Relaxed surfaces of Ga2Al3Sb5 (Imm2)

Miller indices refer to the conventional cell with roughly a = 4.3 Å, b = 21.7 Å, c = 6.1 Å. A slab's termination, or an adsorbate's site, needn't be the most stable one. Unless it was free, the lattice is the bulk crystal's, which may come from another functional.

A (152) slab (15 Al, 10 Ga and 25 Sb atoms), relaxed in r2SCAN+rVV10 with the first 10 atoms held:
50
Lattice="10.6327 0 0 3.5561 12.5236 0 0 0 22.9832" pbc="T T F"
Al 7.095 2.516 11.504
Sb 9.755 2.512 11.505
Ga 3.55 5.018 11.498
Sb 6.201 5.024 11.49
Sb 2.659 7.508 11.478
Ga 10.641 7.504 11.487
Al 7.102 10.002 11.489
Sb 9.762 10.003 11.492
Al 3.56 12.521 11.496
Sb 6.22 12.519 11.499
Sb 2.786 0.144 6.892
Sb 9.873 2.662 6.888
Sb 6.335 5.189 6.896
Sb 2.762 7.688 6.899
Sb 9.85 10.154 6.894
Al 0.276 0.366 7.675
Al 7.361 2.881 7.666
Al 3.815 5.386 7.664
Ga 10.888 7.873 7.672
Ga 7.352 10.372 7.673
Al 3.517 1.208 9.249
Al 10.605 3.713 9.247
Ga 3.521 8.71 9.247
Al 10.614 11.212 9.243
Sb 6.189 1.219 9.338
Sb 2.645 3.733 9.342
Ga 7.062 6.225 9.252
Sb 9.721 6.232 9.344
Sb 6.178 8.725 9.333
Sb 13.285 11.225 9.334
Sb 2.636 3.729 13.639
Sb 9.725 6.221 13.634
Sb 6.18 1.221 13.657
Ga 10.612 3.721 13.732
Ga 7.068 6.214 13.717
Al 3.515 8.706 13.74
Sb 6.188 8.722 13.653
Sb 13.279 11.234 13.659
Al 3.508 1.205 13.758
Al 10.607 11.216 13.751
Al 0.263 0.375 15.324
Ga 7.353 2.867 15.321
Ga 3.808 5.365 15.308
Al 10.899 7.873 15.311
Al 7.361 10.385 15.321
Sb 2.769 0.157 16.115
Sb 9.862 2.689 16.084
Sb 6.319 5.167 16.062
Sb 2.779 7.648 16.093
Sb 9.868 10.167 16.108

A (100) slab (15 Al, 10 Ga and 25 Sb atoms), relaxed in r2SCAN+rVV10:
50
Lattice="6.1306 0 0 0 21.6923 0 0 0 22.9674" pbc="T T F"
Sb 4.527 2.187 6.872
Sb 4.49 6.491 6.895
Sb 4.522 10.846 6.863
Sb 4.49 15.201 6.895
Sb 4.527 19.505 6.872
Al 5.78 0 7.664
Ga 5.799 4.347 7.654
Al 5.785 8.668 7.651
Al 5.785 13.024 7.651
Ga 5.799 17.345 7.654
Al 3.24 2.181 9.225
Al 3.242 10.846 9.217
Al 3.24 19.511 9.225
Sb 1.697 0 9.312
Sb 1.675 4.344 9.334
Ga 3.222 6.499 9.252
Sb 1.69 8.672 9.314
Sb 1.69 13.02 9.314
Ga 3.222 15.194 9.252
Sb 1.675 17.348 9.334
Al 0.137 0 11.484
Sb 4.701 2.173 11.484
Ga 0.111 4.343 11.484
Sb 4.694 6.502 11.484
Al 0.129 8.674 11.484
Sb 4.694 10.846 11.484
Al 0.129 13.019 11.484
Sb 4.694 15.19 11.484
Ga 0.111 17.35 11.484
Sb 4.701 19.519 11.484
Sb 1.675 4.344 13.633
Sb 1.675 17.348 13.633
Sb 1.697 0 13.655
Al 3.24 2.181 13.742
Ga 3.222 6.499 13.715
Sb 1.69 8.672 13.653
Sb 1.69 13.02 13.653
Ga 3.222 15.194 13.715
Al 3.24 19.511 13.742
Al 3.242 10.846 13.75
Al 5.78 0 15.304
Ga 5.799 4.347 15.313
Al 5.785 8.668 15.316
Al 5.785 13.024 15.316
Ga 5.799 17.345 15.313
Sb 4.527 2.187 16.095
Sb 4.49 6.491 16.072
Sb 4.522 10.846 16.105
Sb 4.49 15.201 16.072
Sb 4.527 19.505 16.095

A (110) slab (9 Al, 6 Ga and 15 Sb atoms), relaxed in r2SCAN+rVV10 with the first 12 atoms held:
30
Lattice="6.1306 0 0 -3.0653 11.0615 0 0 0 26.632" pbc="T T F"
Ga 3.067 5.944 10.974
Sb 1.542 8.068 11.399
Al 3.072 10.209 11.828
Sb 4.607 1.287 12.256
Ga 0.002 3.412 12.682
Sb 4.587 5.516 13.103
Al 0.007 7.64 13.528
Sb -1.522 9.782 13.957
Al 3.072 0.863 14.386
Sb 1.522 2.987 14.811
Ga 3.067 5.091 15.233
Sb 1.542 7.216 15.658
Sb 2.187 8.231 7.261
Sb 4.391 1.916 7.654
Al 2.741 10.711 8.13
Ga -0.534 4.049 8.656
Sb -1.765 6.559 8.732
Al 0.204 8.375 9.153
Sb -1.328 10.559 9.729
Al 3.13 1.745 10.046
Sb 1.466 3.864 10.461
Al 3.236 9.237 16.241
Sb 4.651 0.337 16.491
Ga -0.126 2.553 16.979
Sb 4.444 4.69 17.429
Al 0.112 6.654 17.826
Al 2.605 0.133 18.179
Sb -1.518 8.776 18.542
Ga 1.916 4.708 18.564
Sb 1.236 2.182 19.221
